Relaxed surfaces of Ca2BiTaO6 (P21)

Miller indices refer to the conventional cell with roughly a = 5.6 Å, b = 5.9 Å, c = 8.2 Å, beta = 90.2°. A slab's termination, or an adsorbate's site, needn't be the most stable one. Unless it was free, the lattice is the bulk crystal's, which may come from another functional.

A (001) slab (4 Bi, 8 Ca, 24 O and 4 Ta atoms), relaxed in r2SCAN:
40
Lattice="5.5941 0 0 0 5.9405 0 0 0 31.2001" pbc="T T F"
Bi 0.889 5.905 7.39
O 2.911 5.892 7.898
O 5.509 1.331 8.628
O 0.078 4.687 8.871
Ca 1.345 2.902 9.554
Ta 4.039 5.918 9.588
O 2.777 1.284 10.2
O 3.143 4.392 10.242
O 4.944 0.372 11.289
Ca 1.486 5.642 11.562
Ca 4.046 2.638 11.655
O 0.676 3.339 11.69
O 2.253 1.322 13.082
O 2.95 4.037 13.156
Ca 4.175 0.003 13.502
Ta 1.343 2.993 13.468
O 5.19 2.05 13.964
O 0.464 4.744 14.12
O 1.976 2.736 15.466
Bi 1.274 0.256 15.634
Bi 4.109 3.226 15.566
O 3.407 5.706 15.734
O 4.919 1.774 17.08
O 0.192 5.021 17.236
Ta 4.04 0.022 17.732
Ca 1.208 2.973 17.698
O 2.433 1.067 18.044
O 3.13 4.292 18.118
O 4.707 0.369 19.51
Ca 1.337 5.609 19.545
Ca 3.897 2.672 19.638
O 0.439 3.343 19.912
O 2.24 1.422 20.958
O 2.606 4.254 21
Ta 1.344 2.948 21.612
Ca 4.038 5.872 21.646
O 5.305 1.717 22.33
O 5.468 4.301 22.572
O 2.472 2.922 23.302
Bi 4.494 2.935 23.81

A (101) slab (6 Bi, 12 Ca, 36 O and 6 Ta atoms), relaxed in r2SCAN:
60
Lattice="5.9405 0 0 0 9.9289 0 0 0 28.7828" pbc="T T F"
Ca 5.368 2.527 7.978
O 4.076 0.63 8.128
O 0.104 4.611 8.38
Bi 2.323 4.246 8.488
O 1.56 2.238 8.6
O 1.15 7.159 8.822
Ca 5.557 8.946 8.837
O 4.348 6.99 9.299
O 3.89 2.863 9.569
Ta 3.007 1.063 9.669
Ta 5.888 6.068 9.777
O 1.458 9.85 9.942
O 1.811 4.854 10.388
Ca 2.601 7.75 10.61
O 4.153 9.774 10.655
O 5.174 4.836 11.239
Bi 0.368 2.945 11.284
O 0.427 7.232 11.337
O 2.507 1.994 11.577
Ca 0.068 9.385 11.983
Ca 3.173 4.323 12.077
O 3.385 6.537 12.751
O 5.708 1.57 12.93
O 2.068 9.061 13.139
O 1.051 3.953 13.18
Ca 5.732 6.066 13.153
Bi 3.189 1.027 13.384
O 4.779 8.657 13.881
O 4.32 3.742 14.032
Ta 2.984 7.641 14.22
Ta 0.013 2.878 14.563
O 1.35 6.777 14.75
O 1.809 1.862 14.902
Bi 0.219 9.492 15.399
O 5.038 1.458 15.643
Ca 2.762 4.453 15.63
O 4.021 6.566 15.603
O 2.738 8.949 15.853
O 0.415 3.982 16.032
Ca 0.203 6.196 16.706
Ca 3.038 1.134 16.799
O 5.477 8.525 17.206
O 3.397 3.287 17.446
O 2.204 5.683 17.543
Bi 3.338 7.574 17.499
O 1.183 0.745 18.128
Ca 5.572 2.769 18.173
O 4.781 5.665 18.394
O 4.429 0.669 18.841
Ta 2.918 4.451 19.006
Ta 0.037 9.456 19.113
O 0.919 7.656 19.213
O 1.378 3.529 19.484
Ca 2.586 1.573 19.946
O 4.121 3.36 19.961
O 4.53 8.281 20.183
Bi 5.293 6.273 20.295
O 3.074 5.908 20.403
O 1.105 9.889 20.655
Ca 2.397 7.992 20.804

A (110) slab (6 Bi, 12 Ca, 36 O and 6 Ta atoms), relaxed in r2SCAN with the first 20 atoms held:
60
Lattice="8.1599 0 0 0.0724 8.1304 0 0 0 26.1411" pbc="T T F"
O 6.071 0.076 11.582
O 7.664 2.418 11.844
O 8.054 5.415 11.827
O 2.465 4.121 12.046
Ca 1.697 1.951 12.284
Ta 5.813 2.05 12.257
Ta 1.702 5.869 12.325
Ca 5.808 5.968 12.29
O 1.063 7.846 12.641
O 3.917 1.517 12.879
O 3.605 6.557 12.858
O 5.596 3.793 13.051
Ca 7.765 3.985 14.039
O 6.452 1.34 14.118
Ca 3.58 3.9 14.149
O 1.398 5.487 14.195
Bi 4.126 8.044 14.425
O 6.539 6.376 14.473
Bi 8.105 7.963 14.53
O 1.376 2.487 14.559
O 3.342 2.209 7.473
O 4.016 6.077 7.45
Ca 5.515 2.039 8.049
Ca 1.794 6.052 8.038
O 1.463 0.105 8.218
O 6.001 4.165 8.249
O 7.572 6.36 8.313
Ta 1.794 1.988 8.423
Ta 5.606 5.971 8.352
O 7.81 1.883 8.664
O 1.463 3.902 8.745
O 5.625 8.036 8.819
Bi 7.852 8.081 9.683
Ca 7.645 3.872 9.948
Ca 3.466 4.061 10.091
O 2.447 1.802 10.159
O 5.065 5.8 10.173
O 2.287 6.316 10.441
O 5.199 2.492 10.5
Bi 4.096 7.978 10.496
O 2.251 0.109 15.697
O 3.84 2.435 15.92
O 4.215 5.338 16.004
O 6.789 4.044 16.095
Ca 6.04 1.808 16.263
Ta 1.989 2.04 16.31
Ca 1.983 5.943 16.376
Ta 5.999 5.812 16.479
O 5.373 7.767 16.895
O 7.95 6.533 17.021
O 0.186 1.419 17.135
O 1.67 3.774 17.178
Ca 4.005 3.729 17.978
Ca 7.633 3.626 18.099
O 2.783 1.605 18.239
O 5.845 5.192 18.261
O 2.302 6.976 18.43
O 5.591 2.137 18.476
Bi 0.458 7.866 18.509
Bi 4.346 0.324 18.71

A (100) slab (4 Bi, 8 Ca, 24 O and 4 Ta atoms), relaxed in r2SCAN with the first 16 atoms held:
40
Lattice="5.9405 0 0 0 8.1307 0 0 0 25.5994" pbc="T T F"
O 5.662 0.13 10.674
Ca 2.614 4.054 11.326
Ta 5.924 2.102 11.354
Ca 5.918 6.02 11.405
Bi 3.173 8.035 11.474
O 0.358 3.842 12.092
O 1.729 1.397 12.267
O 2.003 6.434 12.496
O 4.974 1.551 13.104
O 4.7 6.588 13.333
O 3.329 4.143 13.508
Bi 0.202 8.081 14.126
Ca 2.947 1.966 14.195
Ta 2.954 5.884 14.245
Ca 5.584 3.931 14.274
O 2.692 7.855 14.925
O 4.353 6.814 7.723
O 5.055 1.755 7.814
O 3.293 4.242 8.087
Bi 5.918 8.127 8.434
Ca 2.989 1.998 8.624
Ca 5.578 3.839 8.618
Ta 3 5.96 8.797
O 1.154 5.57 9.311
O 2.58 7.949 9.398
O 1.103 2.555 9.842
O 3.935 5.656 10.363
O 4.277 2.616 10.489
O 1.306 5.369 15.11
O 0.965 2.329 15.237
O 4.074 5.431 15.757
O 5.55 0.036 16.201
O 4.124 2.415 16.288
Ta 0.029 2.026 16.803
Ca 2.608 4.146 16.981
Ca 0.019 5.987 16.976
Bi 2.948 7.989 17.166
O 0.322 3.743 17.512
O 2.085 6.231 17.786
O 1.383 1.172 17.877
